Relaxed structures: Pnma TaVO5(100) on P42/mnm TiO2(101)

2 cells of TaVO5(100) on 3 of TiO2(101), with [010] along [10-1]; the film is strained by −1.0% and −1.5% in the plane and +0.9% along its normal. The learned potential PET-MAD placed the film on the substrate, for up to three pairs of terminations. DFT then relaxed up to 6 Å on each side of the interface, with the rest of the substrate held and the rest of the film rigid, and the same atoms of each slab alone.

The strained slab of Pnma TaVO5(100) alone (80 O, 16 Ta and 16 V atoms), relaxed in r2SCAN+rVV10:
112
Lattice="0 5.4581 0 -13.7624 0 0 0 0 38.4" pbc="T T F"
O -13.019 3.578 6.917
O -6.135 3.586 6.921
O -11.568 1.815 8.424
O -4.678 1.815 8.414
V -12.467 3.344 8.369
V -5.585 3.34 8.372
O -11.363 4.639 8.81
O -4.492 4.639 8.828
O -6.937 3.327 9.518
O -0.054 3.347 9.518
Ta -10.63 0.725 9.69
Ta -3.75 0.73 9.693
O -2.615 2.268 10.049
O -9.5 2.265 10.052
O -9.108 5.061 10.167
O -2.232 5.065 10.172
Ta -8.316 3.485 10.846
Ta -1.435 3.488 10.845
O -11.68 0.818 11.197
O -4.804 0.842 11.196
O -7.389 1.824 11.748
O -0.497 1.829 11.739
O -6.893 4.584 11.92
O -0.021 4.587 11.929
V -13.166 0.657 12.16
V -6.287 0.658 12.16
O -9.264 3.586 12.622
O -2.384 3.582 12.622
O -12.662 0.862 13.767
O -5.781 0.862 13.767
V -9.555 3.578 14.326
V -2.673 3.578 14.326
O -10.406 2.188 14.73
O -3.525 2.188 14.73
O -10.473 4.932 14.75
O -3.592 4.932 14.75
O -8.12 3.553 15.234
O -1.238 3.553 15.234
Ta -11.735 0.86 15.489
Ta -4.854 0.86 15.489
O -12.822 2.236 16.194
O -5.94 2.236 16.194
O -12.837 4.965 16.206
O -5.955 4.965 16.206
Ta -7.042 3.59 16.913
Ta -0.16 3.59 16.913
O -10.657 0.9 17.168
O -3.776 0.9 17.168
O -8.363 2.257 17.672
O -1.482 2.257 17.672
O -8.314 4.969 17.655
O -1.433 4.969 17.655
V -9.222 0.87 18.076
V -2.341 0.87 18.076
O -12.994 3.589 18.631
O -6.113 3.589 18.631
O -9.547 0.863 19.771
O -2.666 0.863 19.771
V -12.659 3.611 20.324
V -5.777 3.611 20.324
O -11.734 2.263 20.745
O -4.852 2.263 20.745
O -11.814 5.008 20.719
O -4.932 5.008 20.719
O -7.209 3.625 21.238
O -0.327 3.625 21.238
Ta -10.479 0.869 21.489
Ta -3.598 0.869 21.489
O -9.377 2.227 22.197
O -2.496 2.227 22.197
O -9.395 4.952 22.198
O -2.514 4.952 22.198
Ta -8.293 3.595 22.915
Ta -1.411 3.595 22.915
O -11.562 0.835 23.163
O -4.68 0.835 23.163
O -7.031 2.21 23.663
O -0.15 2.21 23.663
O -6.969 4.924 23.668
O -0.088 4.924 23.668
V -12.994 0.855 24.075
V -6.113 0.855 24.075
O -9.227 3.596 24.63
O -2.346 3.596 24.63
O -12.712 0.855 25.78
O -5.831 0.855 25.78
V -9.741 3.386 26.232
V -2.86 3.386 26.232
O -10.347 1.853 26.47
O -3.466 1.853 26.47
O -10.84 4.546 26.646
O -3.958 4.546 26.646
O -8.268 3.571 27.209
O -1.387 3.571 27.209
Ta -11.764 0.764 27.554
Ta -4.883 0.764 27.554
O -12.566 2.33 28.237
O -5.685 2.33 28.237
O -12.928 4.984 28.364
O -6.047 4.984 28.364
Ta -7.204 3.464 28.703
Ta -0.323 3.464 28.703
O -10.357 0.618 28.856
O -3.476 0.618 28.856
O -7.907 1.924 29.606
O -1.025 1.924 29.606
V -9.025 0.622 30.023
V -2.143 0.622 30.023
O -8.11 4.55 29.986
O -1.229 4.55 29.986
O -9.586 0.853 31.471
O -2.705 0.853 31.471
